Relaxed structures: Fm-3m Pd(111) on Ama2 Sr2SnS4(010)

11 cells of Pd(111) on 1 of Sr2SnS4(010), with [2-31] along [001]; the film is strained by +2.9% and −2.4% in the plane and −0.1% along its normal. The learned potential PET-MAD placed the film on the substrate, for up to three pairs of terminations. DFT then relaxed up to 6 Å on each side of the interface, with the rest of the substrate held and the rest of the film rigid, and the same atoms of each slab alone.

The strained slab of Fm-3m Pd(111) alone (Pd66), relaxed in r2SCAN+rVV10:
66
Lattice="7.2748 0 0 0 9.9942 0 0 0 25.6" pbc="T T F"
Pd 4.347 0.838 7.23
Pd 1.701 1.747 7.228
Pd 6.331 2.656 7.229
Pd 3.684 3.564 7.229
Pd 1.043 4.472 7.227
Pd 5.673 5.378 7.231
Pd 3.027 6.288 7.229
Pd 0.38 7.197 7.23
Pd 5.009 8.106 7.229
Pd 2.362 9.015 7.229
Pd 6.991 9.926 7.229
Pd 2.747 0.587 9.476
Pd 0.102 1.495 9.476
Pd 4.73 2.405 9.476
Pd 2.084 3.313 9.476
Pd 6.715 4.222 9.476
Pd 4.069 5.13 9.478
Pd 1.425 6.038 9.476
Pd 6.054 6.948 9.476
Pd 3.409 7.856 9.476
Pd 0.763 8.765 9.476
Pd 5.393 9.673 9.477
Pd 1.154 0.33 11.694
Pd 5.783 1.238 11.694
Pd 3.139 2.147 11.694
Pd 0.492 3.055 11.693
Pd 5.122 3.963 11.694
Pd 2.476 4.872 11.694
Pd 7.107 5.78 11.694
Pd 4.461 6.689 11.694
Pd 1.815 7.598 11.693
Pd 6.445 8.506 11.694
Pd 3.8 9.415 11.694
Pd 6.842 0.068 13.913
Pd 4.197 0.977 13.913
Pd 1.552 1.885 13.913
Pd 6.181 2.794 13.913
Pd 3.536 3.702 13.913
Pd 0.89 4.611 13.913
Pd 5.52 5.519 13.913
Pd 2.874 6.428 13.913
Pd 0.229 7.337 13.913
Pd 4.858 8.245 13.913
Pd 2.213 9.154 13.913
Pd 2.606 0.718 16.127
Pd 7.236 1.627 16.127
Pd 4.59 2.535 16.127
Pd 1.945 3.444 16.127
Pd 6.574 4.352 16.127
Pd 3.929 5.261 16.127
Pd 1.284 6.17 16.127
Pd 5.913 7.078 16.127
Pd 3.268 7.987 16.127
Pd 0.622 8.895 16.127
Pd 5.252 9.804 16.127
Pd 1.011 0.466 18.373
Pd 5.64 1.375 18.373
Pd 2.995 2.283 18.373
Pd 0.35 3.192 18.373
Pd 4.979 4.1 18.373
Pd 2.334 5.009 18.373
Pd 6.963 5.917 18.373
Pd 4.318 6.826 18.373
Pd 1.672 7.734 18.373
Pd 6.302 8.643 18.373
Pd 3.656 9.552 18.373
